Relaxed point defects in W3O8Zn3 (P63mc)

Each is one defect in a periodic cell, named by the atoms that it adds and removes. Nearby atoms may have rearranged, and its site needn't be the most stable one. Unless it was free, the lattice is the bulk crystal's, which may come from another functional.

One Zn vacancy (O96W36Zn35, charge -2), loosely relaxed in r2SCAN:
167
Lattice="8.6333 4.9844 0 0 9.9688 0 0 0 25.4891" pbc="T T T"
Zn 0.01 3.314 0.345
Zn 2.887 8.3 0.344
Zn 5.767 13.285 0.345
O 1.468 2.472 1.338
O 4.344 7.459 1.337
O 7.224 12.443 1.337
O 0.014 4.994 1.373
O 2.891 4.974 1.446
O 5.768 4.994 1.375
O 1.435 7.458 1.374
O 7.19 7.458 1.375
O 0.013 9.959 1.45
O 2.89 9.978 1.374
O 5.769 9.959 1.446
O 4.314 12.441 1.373
W 2.883 3.11 2.566
W 1.269 5.912 2.572
W 4.498 5.914 2.565
W 7.024 5.911 2.574
W 0.005 8.096 2.569
W 5.759 8.097 2.565
W 1.622 10.897 2.568
W 4.146 10.895 2.572
W 7.378 10.898 2.565
O 0.008 1.557 3.673
O 1.533 4.196 3.672
O 4.233 4.2 3.677
O 2.886 6.541 3.677
O 1.358 9.182 3.678
O 4.409 9.18 3.676
O 7.11 9.183 3.677
O 5.764 11.524 3.673
O 7.286 14.164 3.672
O 0.002 6.64 4.002
O 5.755 6.643 4.002
O 2.881 11.627 4.002
Zn 0.004 3.319 4.595
Zn 2.882 8.303 4.608
Zn 5.76 13.287 4.595
Zn 2.888 4.984 5.381
Zn 0.003 9.965 5.402
Zn 5.76 9.958 5.381
O 7.14 5.843 6.335
O 0.002 8.242 6.347
O 1.495 10.826 6.347
O 2.893 3.274 6.357
O 1.407 5.834 6.356
O 4.343 5.846 6.386
O 5.738 8.265 6.385
O 4.281 10.812 6.357
O 7.242 10.806 6.356
O 0.012 3.325 6.499
O 2.873 8.306 6.521
O 5.757 13.274 6.499
W 1.606 2.406 7.603
W 0.01 5.16 7.598
W 5.757 5.175 7.601
W 1.274 7.377 7.603
W 4.479 7.38 7.641
W 7.026 7.374 7.6
W 2.879 10.154 7.604
W 4.166 12.359 7.597
W 7.35 12.355 7.604
O 0.018 1.714 8.563
O 1.411 4.135 8.633
O 4.356 4.12 8.636
O 1.458 9.123 8.626
O 7.241 9.115 8.634
O 5.754 11.658 8.633
O 7.155 14.074 8.565
O 2.86 6.692 8.658
O 4.265 9.125 8.659
O 0.014 6.629 9.084
O 5.798 6.617 9.099
O 2.895 11.621 9.084
Zn 2.902 4.981 9.713
Zn 8.62 4.989 9.723
Zn 5.769 9.941 9.713
Zn 0.477 6.421 10.904
Zn 3.313 11.338 10.904
Zn 6.839 6.017 10.977
Zn 2.827 5.116 12.194
Zn 5.613 9.942 12.194
Zn 5.723 6.666 12.946
Zn 2.833 1.645 13.112
Zn 8.627 11.683 13.111
O 1.411 2.493 14.149
O 4.309 2.519 14.147
O 8.608 9.967 14.148
O 7.181 12.489 14.148
O 2.859 5.005 14.221
O 5.747 5.027 14.193
O 1.424 7.502 14.189
O 4.302 7.487 14.152
O 7.156 7.466 14.192
O 2.851 9.973 14.189
O 5.73 9.978 14.221
O 8.626 4.991 14.419
W 1.24 4.06 15.339
W 4.484 4.066 15.343
W 7.355 9.041 15.343
W 5.74 11.853 15.34
W 7.009 4.07 15.358
W 2.873 6.866 15.355
W 8.615 6.852 15.359
W 4.126 9.036 15.354
W 1.596 9.05 15.389
O 1.334 0.792 16.527
O 2.858 3.447 16.482
O 1.523 5.762 16.493
O 4.199 5.763 16.506
O 7.282 5.767 16.536
O 5.743 8.438 16.506
O 4.407 10.757 16.493
O 7.079 10.758 16.482
O 8.617 13.404 16.526
O 5.732 3.328 16.782
O 2.885 8.306 16.804
O 8.619 8.33 16.782
Zn 2.875 1.68 17.348
Zn 5.737 6.658 17.349
Zn 8.617 11.626 17.348
Zn 2.869 4.991 18.069
Zn 8.622 4.993 18.083
Zn 5.747 9.977 18.069
O 0.001 1.702 19.183
O 1.41 4.14 19.182
O 4.336 4.143 19.168
O 7.162 4.137 19.183
O 2.878 6.681 19.184
O 1.461 9.129 19.17
O 4.289 9.125 19.185
O 7.216 9.131 19.168
O 5.756 11.666 19.181
O 2.872 1.67 19.306
O 5.746 6.654 19.308
O 8.626 11.635 19.306
W 1.277 2.59 20.415
W 4.476 2.594 20.39
W 5.747 4.799 20.391
W 1.598 7.579 20.39
W 4.153 7.574 20.416
W 7.354 7.581 20.39
W 2.871 9.786 20.391
W 8.627 9.785 20.391
W 7.031 12.556 20.415
O 7.138 5.851 21.449
O 1.488 0.861 21.452
O 2.881 3.27 21.453
O 4.366 5.845 21.453
O 1.383 5.85 21.451
O 0.002 8.254 21.451
O 5.757 8.254 21.453
O 4.261 10.835 21.451
O 7.244 10.828 21.453
O 5.729 3.341 21.879
O 2.85 8.327 21.879
O 8.607 8.326 21.879
Zn 2.86 4.997 22.446
Zn 8.615 4.997 22.445
Zn 5.738 9.981 22.447
Zn 5.19 3.647 23.652
Zn 2.31 8.632 23.651
Zn 8.066 8.629 23.652
Zn 3.055 4.881 24.941
Zn 0.175 9.868 24.944
Zn 5.933 9.865 24.942

One Zn vacancy (O96W36Zn35, charge -1, atomic moments summing to 0.5 μB), loosely relaxed in r2SCAN:
167
Lattice="8.6333 4.9844 0 0 9.9688 0 0 0 25.4891" pbc="T T T"
Zn 0.012 3.312 0.341
Zn 2.89 8.298 0.34
Zn 5.768 13.283 0.341
O 1.461 2.475 1.356
O 0.012 4.988 1.388
O 5.767 4.99 1.388
O 1.439 7.46 1.389
O 4.339 7.46 1.355
O 7.193 7.459 1.389
O 2.889 9.972 1.388
O 4.316 12.443 1.388
O 7.218 12.446 1.356
O 2.89 4.973 1.459
O 0.014 9.958 1.46
O 5.769 9.959 1.459
W 2.883 3.109 2.577
W 1.268 5.911 2.582
W 4.499 5.912 2.576
W 7.025 5.91 2.582
W 0.006 8.095 2.579
W 5.76 8.097 2.577
W 1.623 10.896 2.578
W 4.145 10.895 2.582
W 7.38 10.898 2.577
O 0.008 1.551 3.694
O 1.537 4.198 3.693
O 4.228 4.202 3.697
O 2.885 6.536 3.696
O 1.352 9.185 3.699
O 4.412 9.182 3.695
O 7.106 9.186 3.697
O 5.764 11.518 3.693
O 7.291 14.166 3.693
O 0.003 6.64 4.013
O 5.757 6.641 4.011
O 2.881 11.625 4.013
Zn 0.005 3.318 4.589
Zn 2.883 8.302 4.602
Zn 5.76 13.286 4.59
Zn 2.876 4.987 5.357
Zn 0 9.968 5.373
Zn 5.752 9.967 5.357
O 1.473 0.86 6.375
O 2.877 3.283 6.367
O 1.399 5.84 6.37
O 7.143 5.842 6.36
O 4.331 5.853 6.38
O 5.727 8.272 6.38
O 4.273 10.818 6.369
O 7.227 10.816 6.367
O 8.623 13.244 6.376
O 0 3.329 6.507
O 2.866 8.312 6.525
O 5.747 13.285 6.507
W 1.6 2.416 7.613
W 4.155 2.401 7.603
W 5.734 5.181 7.598
W 1.269 7.382 7.612
W 4.463 7.39 7.64
W 7.011 7.392 7.597
W 8.629 10.149 7.603
W 2.872 10.16 7.612
W 7.337 12.356 7.613
O 1.394 4.14 8.646
O 4.344 4.133 8.641
O 7.122 4.116 8.604
O 8.628 6.724 8.603
O 1.46 9.123 8.65
O 7.224 9.12 8.64
O 5.742 11.672 8.646
O 2.856 6.695 8.658
O 4.261 9.128 8.658
O 0.003 6.632 9.087
O 5.778 6.63 9.091
O 2.889 11.63 9.087
Zn 8.584 5.011 9.598
Zn 2.885 4.982 9.718
Zn 5.759 9.96 9.717
Zn 6.596 6.161 10.879
Zn 0.401 6.342 10.908
Zn 3.34 11.435 10.909
Zn 2.751 5.045 12.214
Zn 5.642 10.044 12.212
Zn 5.808 6.618 13.036
Zn 2.855 1.658 13.124
Zn 8.626 11.656 13.123
O 4.332 2.507 14.146
O 4.317 7.479 14.108
O 8.631 9.953 14.147
O 1.427 2.486 14.153
O 2.871 4.983 14.216
O 5.766 4.993 14.182
O 1.436 7.491 14.171
O 7.194 7.467 14.181
O 2.866 9.968 14.172
O 5.755 9.978 14.216
O 7.195 12.479 14.151
O 0.004 9.968 14.409
W 1.254 4.049 15.349
W 4.502 4.049 15.349
W 2.893 6.854 15.333
W 4.146 9.023 15.333
W 7.379 9.033 15.349
W 5.756 11.846 15.349
W 0.001 1.853 15.365
W 7.031 4.06 15.364
W 1.609 9.042 15.369
O 2.877 3.436 16.479
O 1.542 5.761 16.479
O 4.218 5.759 16.48
O 7.291 5.762 16.526
O 0.005 8.41 16.514
O 5.756 8.423 16.481
O 1.354 10.747 16.514
O 4.417 10.74 16.479
O 7.097 10.747 16.479
O 0.001 3.332 16.792
O 5.75 3.321 16.792
O 2.906 8.293 16.779
Zn 2.888 1.668 17.351
Zn 0 6.636 17.351
Zn 5.744 6.653 17.351
Zn 2.872 4.991 18.083
Zn 8.628 4.99 18.099
Zn 5.749 9.973 18.083
O 0.003 1.702 19.169
O 1.409 4.139 19.168
O 4.342 4.141 19.155
O 7.163 4.136 19.17
O 2.881 6.684 19.168
O 1.468 9.124 19.156
O 4.288 9.122 19.169
O 7.221 9.127 19.155
O 5.757 11.668 19.167
O 2.873 1.669 19.296
O 5.747 6.654 19.297
O 8.627 11.635 19.297
W 1.277 2.59 20.404
W 4.476 2.591 20.381
W 5.751 4.802 20.381
W 1.599 7.575 20.381
W 4.154 7.574 20.405
W 7.353 7.577 20.38
W 2.875 9.786 20.382
W 8.63 9.787 20.381
W 7.031 12.557 20.405
O 1.488 0.859 21.439
O 2.881 3.271 21.44
O 1.386 5.848 21.441
O 4.365 5.844 21.441
O 7.142 5.849 21.439
O 0.003 8.255 21.439
O 5.758 8.255 21.441
O 4.264 10.834 21.441
O 7.243 10.828 21.441
O 5.728 3.342 21.871
O 2.85 8.326 21.87
O 8.606 8.327 21.87
Zn 2.862 4.996 22.437
Zn 8.616 4.996 22.435
Zn 5.739 9.98 22.438
Zn 5.202 3.639 23.646
Zn 2.323 8.625 23.646
Zn 8.08 8.623 23.646
Zn 3.051 4.884 24.94
Zn 0.169 9.872 24.938
Zn 5.93 9.869 24.94

One W vacancy (O96W35Zn36, charge -2), loosely relaxed in r2SCAN:
167
Lattice="8.6333 4.9844 0 0 9.9688 0 0 0 25.4891" pbc="T T T"
Zn 0.008 3.319 0.419
Zn 2.885 8.303 0.43
Zn 5.766 13.288 0.432
O 1.463 2.48 1.423
O 0.018 4.994 1.438
O 5.784 5.004 1.438
O 1.438 7.445 1.44
O 4.352 7.466 1.427
O 7.195 7.458 1.438
O 2.886 9.992 1.425
O 4.302 12.445 1.425
O 7.224 12.437 1.427
O 2.9 4.976 1.511
O 0.017 9.956 1.508
O 5.781 9.956 1.507
W 2.884 3.115 2.642
W 4.514 5.914 2.638
W 0.014 8.089 2.639
W 5.78 8.103 2.649
W 1.621 10.899 2.64
W 4.152 10.897 2.636
W 7.385 10.883 2.649
W 1.276 5.897 2.65
W 7.043 5.917 2.651
O 4.258 4.195 3.722
O 1.375 9.17 3.721
O 4.411 9.18 3.734
O 5.768 11.529 3.734
O 0.019 1.567 3.769
O 1.532 4.187 3.769
O 2.894 6.525 3.766
O 7.136 9.173 3.761
O 7.308 14.17 3.766
O 0.016 6.634 4.08
O 5.773 6.639 4.08
O 2.891 11.622 4.069
Zn 2.888 8.313 4.676
Zn 5.756 13.281 4.676
Zn 0.042 3.3 4.848
Zn 2.878 5.026 5.474
Zn 8.6 4.968 5.475
Zn 5.82 9.934 5.502
O 3.106 3.309 6.377
O 1.569 10.612 6.376
O 4.32 10.8 6.437
O 4.398 5.858 6.451
O 0.005 8.219 6.451
O 5.789 8.252 6.483
O 7.261 10.802 6.484
O 1.426 5.745 6.584
O 7.252 5.865 6.585
O 2.886 8.264 6.587
O 5.799 13.309 6.587
O 8.531 8.369 6.733
W 4.084 2.445 7.577
W 2.804 10.198 7.577
W 5.761 5.182 7.723
W 1.27 7.376 7.724
W 4.476 7.389 7.704
W 7.352 12.372 7.704
W 7.024 7.409 7.795
W 8.608 10.153 7.796
O 4.189 9.163 8.621
O 5.672 11.731 8.621
O 4.332 4.139 8.691
O 2.888 6.723 8.74
O 1.462 9.137 8.691
O 7.135 14.079 8.74
O 2.731 1.749 8.849
O 7.132 9.176 8.799
O 5.652 6.635 9.219
O 8.593 11.728 9.219
O 1.171 4.392 9.358
O 8.293 6.76 9.362
Zn 5.598 10.061 9.74
Zn 3.062 5.087 9.825
Zn 0.005 9.757 9.829
Zn 1.369 2.533 10.127
Zn 0.474 5.62 10.802
Zn 6.878 6.757 10.803
Zn 2.885 5.061 12.223
Zn 5.707 9.994 12.154
Zn 8.57 14.907 12.226
Zn 2.353 1.97 12.45
Zn 0.022 6.552 12.908
Zn 5.847 6.672 12.908
O 4.301 2.518 13.995
O 5.757 4.995 14.047
O 1.429 7.469 14.045
O 4.321 7.464 14.012
O 2.846 9.97 13.997
O 7.206 12.462 14.011
O 1.422 2.5 14.136
O 5.774 9.956 14.149
O 2.854 4.979 14.198
O 8.625 5.005 14.2
O 7.196 7.481 14.155
O 8.627 9.962 14.154
W 4.489 4.032 15.221
W 2.883 6.861 15.236
W 1.63 9.046 15.222
W 4.122 9.046 15.192
W 5.737 11.84 15.192
W 7.011 14.009 15.236
W 1.254 4.049 15.326
W 8.63 6.855 15.327
W 7.369 9.035 15.322
O 4.406 10.746 16.344
O 2.9 3.441 16.431
O 7.278 5.732 16.428
O 1.551 5.782 16.427
O 4.218 5.766 16.378
O 5.726 8.431 16.413
O 1.347 10.719 16.432
O 7.072 10.76 16.413
O 8.625 13.399 16.378
O 2.892 8.331 16.653
O 5.74 13.265 16.651
O 8.629 8.308 16.77
Zn 5.74 6.645 17.267
Zn 2.898 11.617 17.267
Zn 8.625 11.641 17.268
Zn 2.909 4.977 18.004
Zn 0.021 9.943 18.005
Zn 5.766 9.962 17.993
O 0.03 1.674 19.119
O 1.443 4.121 19.119
O 4.378 4.124 19.106
O 2.915 6.662 19.116
O 1.494 9.099 19.108
O 4.318 9.104 19.115
O 7.243 9.11 19.115
O 5.786 11.645 19.115
O 7.198 14.08 19.116
O 0.028 6.628 19.237
O 5.784 6.63 19.237
O 2.908 11.613 19.233
W 1.311 2.566 20.347
W 0.027 4.778 20.335
W 5.786 4.779 20.335
W 1.633 7.551 20.334
W 4.192 7.55 20.35
W 7.386 7.556 20.334
W 2.905 9.763 20.332
W 4.51 12.54 20.331
W 7.068 12.531 20.35
O 2.913 3.251 21.386
O 1.421 5.825 21.401
O 4.396 5.821 21.39
O 7.175 5.825 21.399
O 0.035 8.235 21.392
O 5.789 8.232 21.4
O 1.518 10.805 21.387
O 4.301 10.809 21.389
O 7.276 10.807 21.402
O 0.019 3.311 21.822
O 2.898 8.297 21.821
O 5.775 13.279 21.821
Zn 2.912 4.963 22.424
Zn 0.031 9.952 22.423
Zn 5.782 9.952 22.424
Zn 5.49 3.48 23.657
Zn 2.586 8.446 23.656
Zn 8.319 8.486 23.652
Zn 3.032 4.899 24.973
Zn 0.125 9.896 24.969
Zn 5.924 9.877 24.973

One W vacancy (O96W35Zn36, charge -1, atomic moments summing to 0.9 μB), loosely relaxed in r2SCAN:
167
Lattice="8.6333 4.9844 0 0 9.9688 0 0 0 25.4891" pbc="T T T"
Zn 0.017 3.312 0.409
Zn 2.896 8.295 0.418
Zn 5.774 13.281 0.419
O 1.471 2.473 1.433
O 5.793 4.993 1.449
O 1.453 7.438 1.45
O 4.357 7.465 1.443
O 2.903 9.974 1.444
O 4.321 12.436 1.441
O 7.228 12.429 1.436
O 0.026 4.976 1.458
O 2.911 4.968 1.524
O 7.211 7.457 1.456
O 0.03 9.947 1.519
O 5.791 9.947 1.529
W 2.896 3.106 2.647
W 4.525 5.907 2.645
W 0.023 8.079 2.641
W 1.635 10.892 2.643
W 4.164 10.889 2.649
W 1.286 5.89 2.655
W 7.051 5.909 2.655
W 5.789 8.093 2.66
W 7.395 10.877 2.659
O 4.261 4.191 3.741
O 1.378 9.166 3.743
O 0.031 1.552 3.783
O 1.545 4.18 3.786
O 2.904 6.511 3.785
O 4.434 9.177 3.771
O 7.138 9.168 3.796
O 5.779 11.519 3.755
O 7.321 14.164 3.777
O 0.028 6.63 4.087
O 5.786 6.628 4.09
O 2.899 11.617 4.078
Zn 2.897 8.304 4.669
Zn 5.767 13.276 4.669
Zn 0.055 3.289 4.818
Zn 2.889 5.016 5.443
Zn 0.002 9.936 5.423
Zn 5.828 9.912 5.495
O 3.117 3.316 6.399
O 1.576 10.601 6.396
O 4.411 5.855 6.465
O 0.014 8.213 6.451
O 4.336 10.793 6.462
O 7.276 10.784 6.49
O 1.449 5.739 6.594
O 7.297 5.854 6.577
O 2.905 8.247 6.599
O 5.794 8.25 6.585
O 5.813 13.321 6.592
O 8.544 8.333 6.733
W 4.1 2.447 7.585
W 2.815 10.2 7.59
W 5.792 5.188 7.713
W 1.266 7.378 7.716
W 4.451 7.377 7.733
W 7.358 12.356 7.702
W 0.005 5.162 7.805
W 7.147 7.377 7.816
O 4.201 9.144 8.633
O 5.692 11.728 8.63
O 4.374 4.159 8.69
O 2.915 6.704 8.728
O 1.477 9.118 8.703
O 7.154 14.086 8.724
O 7.162 9.159 8.784
O 2.752 1.744 8.864
O 5.688 6.708 9.208
O 8.602 11.715 9.215
O 8.328 6.756 9.313
O 1.188 4.366 9.36
Zn 5.63 10.045 9.744
Zn 3.075 5.052 9.847
Zn 0.022 9.716 9.859
Zn 1.452 2.509 10.238
Zn 0.488 5.604 10.814
Zn 6.899 6.739 10.832
Zn 8.562 4.964 12.231
Zn 2.858 5.069 12.231
Zn 5.718 9.988 12.152
Zn 2.506 1.88 12.589
Zn 0.009 6.558 12.912
Zn 5.827 6.678 12.926
O 4.271 2.513 13.976
O 5.736 4.992 14.026
O 1.419 7.484 14.027
O 4.305 7.476 13.994
O 2.833 9.993 13.977
O 7.187 12.465 13.994
O 1.404 2.509 14.13
O 7.184 7.492 14.143
O 5.759 9.962 14.131
O 8.611 9.967 14.144
O 2.836 4.988 14.185
O 8.609 5.015 14.182
W 4.466 4.038 15.208
W 6.993 4.045 15.22
W 2.866 6.872 15.224
W 1.612 9.06 15.21
W 4.11 9.057 15.18
W 5.72 11.842 15.179
W 1.237 4.058 15.319
W 8.614 6.863 15.321
W 7.351 9.045 15.315
O 4.385 10.756 16.324
O 2.884 3.447 16.416
O 7.258 5.737 16.41
O 1.536 5.795 16.412
O 4.207 5.773 16.351
O 5.704 8.436 16.394
O 1.332 10.728 16.417
O 7.053 10.774 16.396
O 8.612 13.405 16.352
O 2.876 8.343 16.637
O 5.722 13.271 16.633
O 8.61 8.318 16.763
Zn 5.719 6.651 17.265
Zn 2.882 11.626 17.267
Zn 8.607 11.656 17.265
Zn 2.884 4.986 18.009
Zn 0 9.96 18.01
Zn 5.753 9.969 18
O 0.01 1.686 19.11
O 1.421 4.129 19.11
O 4.359 4.132 19.095
O 2.898 6.673 19.105
O 1.479 9.109 19.095
O 4.301 9.113 19.107
O 7.226 9.118 19.106
O 5.767 11.655 19.105
O 7.178 14.089 19.105
O 0.009 6.637 19.226
O 5.765 6.64 19.228
O 2.888 11.623 19.224
W 1.292 2.576 20.339
W 0.008 4.789 20.328
W 5.766 4.788 20.325
W 1.613 7.562 20.324
W 4.173 7.56 20.343
W 7.367 7.566 20.328
W 2.887 9.774 20.323
W 4.489 12.55 20.323
W 7.049 12.541 20.342
O 2.894 3.262 21.376
O 1.401 5.836 21.39
O 4.376 5.83 21.381
O 7.156 5.834 21.389
O 0.016 8.246 21.378
O 5.769 8.241 21.396
O 1.499 10.815 21.376
O 4.28 10.82 21.382
O 7.256 10.817 21.39
O 0.001 3.321 21.815
O 5.753 3.322 21.814
O 2.875 8.309 21.815
Zn 2.886 4.977 22.407
Zn 0.009 9.963 22.406
Zn 5.76 9.965 22.41
Zn 5.448 3.503 23.649
Zn 2.564 8.48 23.65
Zn 8.316 8.488 23.646
Zn 3.037 4.895 24.964
Zn 0.17 9.872 24.961
Zn 5.923 9.876 24.968

One O vacancy (O95W36Zn36, charge +2), loosely relaxed in r2SCAN:
167
Lattice="8.6333 4.9844 0 0 9.9688 0 0 0 25.4891" pbc="T T T"
Zn 0.065 3.284 0.304
Zn 2.943 8.269 0.304
Zn 5.821 13.253 0.303
O 1.514 2.448 1.354
O 0.068 4.943 1.403
O 5.825 4.949 1.395
O 1.503 7.432 1.395
O 4.388 7.439 1.36
O 7.263 7.436 1.403
O 2.955 9.927 1.403
O 4.391 12.413 1.403
O 7.262 12.416 1.36
O 2.945 4.945 1.465
O 0.066 9.927 1.465
O 5.821 9.93 1.472
W 2.941 3.074 2.562
W 1.322 5.883 2.573
W 4.559 5.888 2.563
W 7.076 5.88 2.573
W 0.057 8.059 2.565
W 5.815 8.064 2.569
W 1.684 10.868 2.561
W 4.203 10.864 2.583
W 7.435 10.869 2.568
O 0.067 1.5 3.712
O 1.611 4.174 3.711
O 4.285 4.172 3.715
O 2.944 6.495 3.713
O 1.406 9.155 3.716
O 4.485 9.156 3.73
O 7.149 9.163 3.725
O 5.823 11.473 3.731
O 7.357 14.139 3.713
O 0.056 6.61 4.01
O 5.813 6.614 4.01
O 2.93 11.598 4.009
Zn 0.066 3.284 4.527
Zn 2.944 8.267 4.571
Zn 5.823 13.253 4.572
Zn 2.985 4.93 5.239
Zn 0.098 9.903 5.24
Zn 5.806 9.941 5.292
O 7.181 5.739 6.323
O 1.498 5.861 6.322
O 2.905 3.287 6.423
O 4.367 5.823 6.394
O 0.016 8.258 6.395
O 1.483 10.791 6.422
O 4.324 10.794 6.399
O 0.059 3.286 6.496
O 2.946 8.304 6.542
O 5.85 8.297 6.497
O 7.252 10.724 6.496
O 5.789 13.23 6.542
W 0.198 5.214 7.506
W 7.092 7.188 7.509
W 1.634 2.378 7.597
W 5.741 5.09 7.631
W 4.525 7.336 7.648
W 1.336 7.431 7.632
W 2.928 10.139 7.629
W 4.192 12.33 7.628
W 7.415 12.349 7.648
O 1.313 4.115 8.7
O 4.361 4.112 8.692
O 2.925 6.678 8.658
O 8.605 6.769 8.698
O 1.497 9.115 8.691
O 4.319 9.101 8.693
O 5.785 11.642 8.693
O 7.187 14.063 8.658
O 0.107 6.568 9.075
O 5.877 6.588 9.076
O 2.894 11.618 9.089
Zn 2.889 4.985 9.762
Zn 0.005 9.954 9.761
Zn 5.298 10.23 9.977
Zn 2.749 1.743 10.948
Zn 6.243 6.281 10.934
Zn 0.559 6.403 10.933
Zn 2.682 5.067 12.247
Zn 8.462 5.101 12.245
Zn 5.548 10.087 12.335
Zn 5.705 6.673 13.137
Zn 8.585 11.662 13.136
Zn 2.817 1.697 13.208
O 1.355 2.541 14.139
O 4.3 2.528 14.133
O 5.703 4.99 14.14
O 1.408 7.52 14.139
O 4.252 7.519 14.113
O 7.157 7.524 14.145
O 2.839 9.966 14.132
O 8.574 9.979 14.145
O 7.126 12.497 14.113
O 2.822 5.011 14.203
O 8.582 5.02 14.202
O 5.706 9.999 14.239
W 4.445 4.079 15.342
W 6.973 4.079 15.335
W 2.831 6.876 15.335
W 1.567 9.066 15.341
W 1.207 4.086 15.351
W 8.576 6.88 15.352
W 4.094 9.058 15.35
W 7.322 9.065 15.358
W 5.714 11.865 15.352
O 1.304 0.809 16.441
O 2.829 3.451 16.441
O 4.18 5.79 16.441
O 4.354 10.779 16.448
O 8.587 13.423 16.442
O 1.484 5.796 16.452
O 7.234 5.786 16.452
O 5.703 8.435 16.456
O 7.057 10.781 16.457
O 5.714 3.356 16.773
O 2.829 8.328 16.771
O 8.585 8.335 16.786
Zn 2.823 1.693 17.363
Zn 5.701 6.67 17.364
Zn 8.585 11.665 17.364
Zn 2.843 5.006 18.14
Zn 8.597 5.004 18.141
Zn 5.724 9.988 18.144
O 4.325 4.15 19.138
O 1.448 9.134 19.139
O 7.203 9.135 19.144
O 1.382 4.144 19.156
O 7.136 4.141 19.153
O 2.861 6.704 19.152
O 8.615 6.703 19.156
O 4.259 9.128 19.154
O 5.737 11.687 19.155
O 2.849 1.68 19.285
O 5.728 6.664 19.287
O 8.605 11.647 19.287
W 1.258 2.599 20.401
W 4.454 2.604 20.373
W 5.729 4.811 20.373
W 1.577 7.587 20.372
W 4.135 7.583 20.4
W 7.332 7.588 20.375
W 2.851 9.798 20.373
W 8.608 9.796 20.376
W 7.013 12.566 20.401
O 1.467 0.869 21.427
O 2.861 3.282 21.427
O 1.367 5.86 21.425
O 4.343 5.853 21.423
O 7.12 5.858 21.424
O 5.737 8.264 21.431
O 4.243 10.844 21.423
O 7.224 10.838 21.432
O 8.616 13.252 21.423
O 5.707 3.352 21.86
O 2.83 8.337 21.859
O 8.587 8.335 21.862
Zn 2.841 5.008 22.42
Zn 8.596 5.007 22.419
Zn 5.716 9.993 22.42
Zn 5.183 3.656 23.635
Zn 2.309 8.636 23.635
Zn 8.06 8.639 23.636
Zn 3.069 4.876 24.914
Zn 0.192 9.857 24.914
Zn 5.945 9.861 24.916
